Relaxed structures: Fm-3m PbS(110) on P63/m Ba4Ta2O9(10-10)

4 cells of PbS(110) on 1 of Ba4Ta2O9(10-10), with [001] along [1-210]; the film is strained by +2.1% and −2.4% in the plane and +0.8% along its normal. The learned potential PET-MAD placed the film on the substrate, for up to three pairs of terminations. DFT then relaxed up to 6 Å on each side of the interface, with the rest of the substrate held and the rest of the film rigid, and the same atoms of each slab alone.

The interface (32 Ba, 72 O, 44 Pb, 44 S and 16 Ta atoms), relaxed in r2SCAN+rVV10:
208
Lattice="6.0694 0 0 0 16.4172 0 0 0 60.48" pbc="T T F"
O 5.56 9.933 7.401
Ba 3.077 10.426 7.405
Ba 3.089 14.191 7.404
O 5.569 14.692 7.407
O 1.23 12.307 8.029
O 4.557 12.311 8.47
Ta 0.007 10.805 8.949
Ta 0.015 13.809 8.951
O 1.645 9.925 9.407
O 1.654 14.685 9.411
O 4.831 10.023 10.161
O 4.841 14.597 10.164
O 0.296 12.307 10.522
Ba 3.052 8.214 10.81
Ba 3.039 12.316 10.79
Ba 3.061 16.407 10.802
O 5.847 4.1 11.139
Ba 3.114 4.103 11.152
O 1.495 1.842 11.51
O 1.492 6.356 11.509
O 4.533 1.688 12.008
O 4.531 6.513 12.009
Ta 0.064 2.595 12.473
Ta 0.062 5.605 12.475
Ba 6.059 10.38 12.485
Ba 6.061 14.256 12.487
O 2.642 9.966 12.616
O 2.644 14.663 12.616
O 1.482 4.101 13.161
O 4.198 12.313 13.259
O 4.834 4.1 13.51
O 1.576 12.313 13.762
O 0.415 1.774 14.16
O 0.415 6.435 14.16
Ba 3.035 2.171 14.27
Ba 3.035 6.038 14.27
Ta 3.035 10.827 14.27
Ta 3.035 13.799 14.27
O 4.665 9.983 14.731
O 4.665 14.643 14.731
O 1.82 9.983 15.451
O 1.82 14.643 15.451
O 3.325 12.313 15.787
Ba 0 0 16.022
Ba 0 4.104 16.022
Ba 0 8.209 16.022
Ba 0 12.313 16.022
O 2.745 4.104 16.257
O 4.249 1.774 16.593
O 4.249 6.435 16.593
O 1.405 1.774 17.313
O 1.405 6.435 17.313
Ta 3.035 2.618 17.774
Ta 3.035 5.59 17.774
Ba 3.035 10.379 17.774
Ba 3.035 14.246 17.774
O 5.654 9.983 17.884
O 5.654 14.643 17.884
O 4.494 4.104 18.282
O 1.169 12.313 18.516
O 1.866 4.104 18.784
O 4.61 12.313 19.019
O 3.45 1.774 19.416
O 3.45 6.435 19.416
Ba 0 2.171 19.526
Ba 0 6.038 19.526
Ta 0 10.827 19.526
Ta 0 13.799 19.526
O 1.63 9.983 19.988
O 1.63 14.643 19.988
O 4.855 9.983 20.707
O 4.855 14.643 20.707
O 0.29 12.313 21.044
Ba 3.035 0 21.278
Ba 3.035 4.104 21.278
Ba 3.035 8.209 21.278
Ba 3.035 12.313 21.278
O 5.779 4.104 21.513
O 1.214 1.774 21.85
O 1.214 6.435 21.85
O 4.439 1.774 22.569
O 4.439 6.435 22.569
Ta 0 2.618 23.03
Ta 0 5.59 23.03
Ba 0 10.379 23.03
Ba 0 14.246 23.03
O 2.619 9.983 23.14
O 2.619 14.643 23.14
O 1.452 4.105 23.579
O 4.257 12.313 23.77
O 4.893 4.105 24.049
O 1.561 12.314 24.15
O 0.386 1.746 24.679
O 0.385 6.462 24.68
Ba 3.043 2.137 24.798
Ba 3.045 6.073 24.797
Ta 2.987 10.816 24.818
Ta 2.986 13.811 24.818
O 4.587 9.896 25.268
O 4.588 14.73 25.267
O 1.571 10.081 25.816
O 1.571 14.547 25.816
O 3.312 12.313 26.151
Ba 6.01 12.314 26.197
Ba 0.017 4.101 26.479
Ba 0.005 8.258 26.512
Ba 0.003 16.369 26.513
O 2.827 4.113 26.753
O 4.368 1.798 27.244
O 4.363 6.428 27.268
O 1.462 1.792 27.643
O 1.454 6.418 27.654
Ta 3.025 2.617 28.28
Ta 3.018 5.585 28.279
O 4.446 4.102 28.847
O 1.802 4.096 29.184
Ba 6.034 2.129 29.807
Ba 6.027 6.08 29.806
O 3.245 1.822 30.006
O 3.224 6.357 30.027
Pb 3.008 4.121 31.536
Pb 3.124 0.082 31.817
Pb 3.114 8.131 31.809
S 0.367 8.238 31.911
S 0.084 12.313 31.933
S 0.376 16.391 31.913
Pb 3.408 12.315 32.026
S 0.273 4.108 32.128
S 3.246 1.98 33.775
S 3.238 6.231 33.763
Pb 0.239 10.327 33.867
S 3.232 10.331 33.897
Pb 0.24 14.301 33.867
S 3.232 14.294 33.901
Pb 0.207 1.967 33.994
Pb 0.203 6.247 33.992
S 0.468 4.106 36.135
Pb 3.216 4.103 36.108
Pb 3.238 8.225 36.135
Pb 3.241 12.316 36.13
Pb 3.239 16.408 36.13
S 0.431 8.218 36.189
S 0.388 12.314 36.15
S 0.426 16.411 36.188
Pb 0.298 2.053 38.223
S 3.333 2.053 38.223
Pb 0.298 6.157 38.223
S 3.333 6.157 38.223
Pb 0.298 10.262 38.223
S 3.333 10.262 38.223
Pb 0.298 14.366 38.223
S 3.333 14.366 38.223
S 0.298 0.001 40.341
Pb 3.333 0.001 40.341
S 0.298 4.105 40.341
Pb 3.333 4.105 40.341
S 0.298 8.21 40.341
Pb 3.333 8.21 40.341
S 0.298 12.314 40.341
Pb 3.333 12.314 40.341
Pb 0.298 2.053 42.458
S 3.333 2.053 42.458
Pb 0.298 6.157 42.458
S 3.333 6.157 42.458
Pb 0.298 10.262 42.458
S 3.333 10.262 42.458
Pb 0.298 14.366 42.458
S 3.333 14.366 42.458
S 0.298 0.001 44.576
Pb 3.333 0.001 44.576
S 0.298 4.105 44.576
Pb 3.333 4.105 44.576
S 0.298 8.21 44.576
Pb 3.333 8.21 44.576
S 0.298 12.314 44.576
Pb 3.333 12.314 44.576
Pb 0.298 2.053 46.693
S 3.333 2.053 46.693
Pb 0.298 6.157 46.693
S 3.333 6.157 46.693
Pb 0.298 10.262 46.693
S 3.333 10.262 46.693
Pb 0.298 14.366 46.693
S 3.333 14.366 46.693
S 0.478 0.002 48.715
Pb 3.211 0 48.746
S 0.478 4.106 48.715
Pb 3.211 4.105 48.746
S 0.478 8.21 48.715
Pb 3.211 8.209 48.746
S 0.478 12.315 48.715
Pb 3.211 12.313 48.746
Pb 0.184 2.056 51.081
Pb 0.184 6.16 51.081
Pb 0.184 10.264 51.081
Pb 0.184 14.368 51.081
S 3.146 2.057 51.167
S 3.146 6.161 51.167
S 3.146 10.265 51.167
S 3.146 14.37 51.167
S 0.001 0.004 52.943
S 0.001 4.108 52.943
S 0.001 8.213 52.943
S 0.001 12.317 52.943
Pb 3.404 0.004 53.026
Pb 3.404 4.108 53.026
Pb 3.404 8.213 53.026
Pb 3.404 12.317 53.026

The strained slab of Fm-3m PbS(110) alone (44 Pb and 44 S atoms), relaxed in r2SCAN+rVV10:
88
Lattice="6.0694 0 0 0 16.4172 0 0 0 34.56" pbc="T T F"
Pb 3.669 0.001 6.745
Pb 3.67 4.105 6.744
Pb 3.671 8.21 6.746
Pb 3.671 12.314 6.746
S 0.254 0.001 6.799
S 0.255 4.105 6.797
S 0.255 8.21 6.797
S 0.256 12.314 6.795
S 3.452 2.054 8.604
S 3.451 6.157 8.604
S 3.45 10.261 8.605
S 3.45 14.367 8.605
Pb 0.443 2.054 8.664
Pb 0.442 6.158 8.663
Pb 0.441 10.262 8.663
Pb 0.442 14.366 8.663
S 0.103 0.001 11.01
Pb 3.459 0.001 10.989
S 0.102 4.105 11.009
Pb 3.458 4.105 10.989
S 0.103 8.21 11.01
Pb 3.459 8.209 10.989
S 0.102 12.314 11.009
Pb 3.458 12.314 10.989
Pb 0.29 2.053 13.04
S 3.324 2.053 13.04
Pb 0.29 6.157 13.04
S 3.324 6.157 13.04
Pb 0.29 10.261 13.04
S 3.324 10.261 13.04
Pb 0.29 14.366 13.04
S 3.324 14.366 13.04
S 0.29 0.001 15.158
Pb 3.324 0.001 15.158
S 0.29 4.105 15.158
Pb 3.324 4.105 15.158
S 0.29 8.209 15.158
Pb 3.324 8.209 15.158
S 0.29 12.314 15.158
Pb 3.324 12.314 15.158
Pb 0.29 2.053 17.275
S 3.324 2.053 17.275
Pb 0.29 6.157 17.275
S 3.324 6.157 17.275
Pb 0.29 10.261 17.275
S 3.324 10.261 17.275
Pb 0.29 14.366 17.275
S 3.324 14.366 17.275
S 0.29 0.001 19.392
Pb 3.324 0.001 19.392
S 0.29 4.105 19.392
Pb 3.324 4.105 19.392
S 0.29 8.209 19.392
Pb 3.324 8.209 19.392
S 0.29 12.314 19.392
Pb 3.324 12.314 19.392
Pb 0.29 2.053 21.51
S 3.324 2.053 21.51
Pb 0.29 6.157 21.51
S 3.324 6.157 21.51
Pb 0.29 10.261 21.51
S 3.324 10.261 21.51
Pb 0.29 14.366 21.51
S 3.324 14.366 21.51
S 0.469 0.001 23.532
S 0.469 4.106 23.532
S 0.469 8.21 23.532
S 0.469 12.314 23.532
Pb 3.202 0 23.563
Pb 3.202 4.104 23.563
Pb 3.202 8.208 23.563
Pb 3.202 12.313 23.563
Pb 0.175 2.055 25.898
Pb 0.175 6.159 25.898
Pb 0.175 10.264 25.898
Pb 0.175 14.368 25.898
S 3.137 2.056 25.984
S 3.137 6.161 25.984
S 3.137 10.265 25.984
S 3.137 14.369 25.984
Pb 3.395 0.004 27.843
S 6.062 0.004 27.759
Pb 3.395 4.108 27.843
S 6.062 4.108 27.759
Pb 3.395 8.212 27.843
S 6.062 8.212 27.759
Pb 3.395 12.317 27.843
S 6.062 12.317 27.759
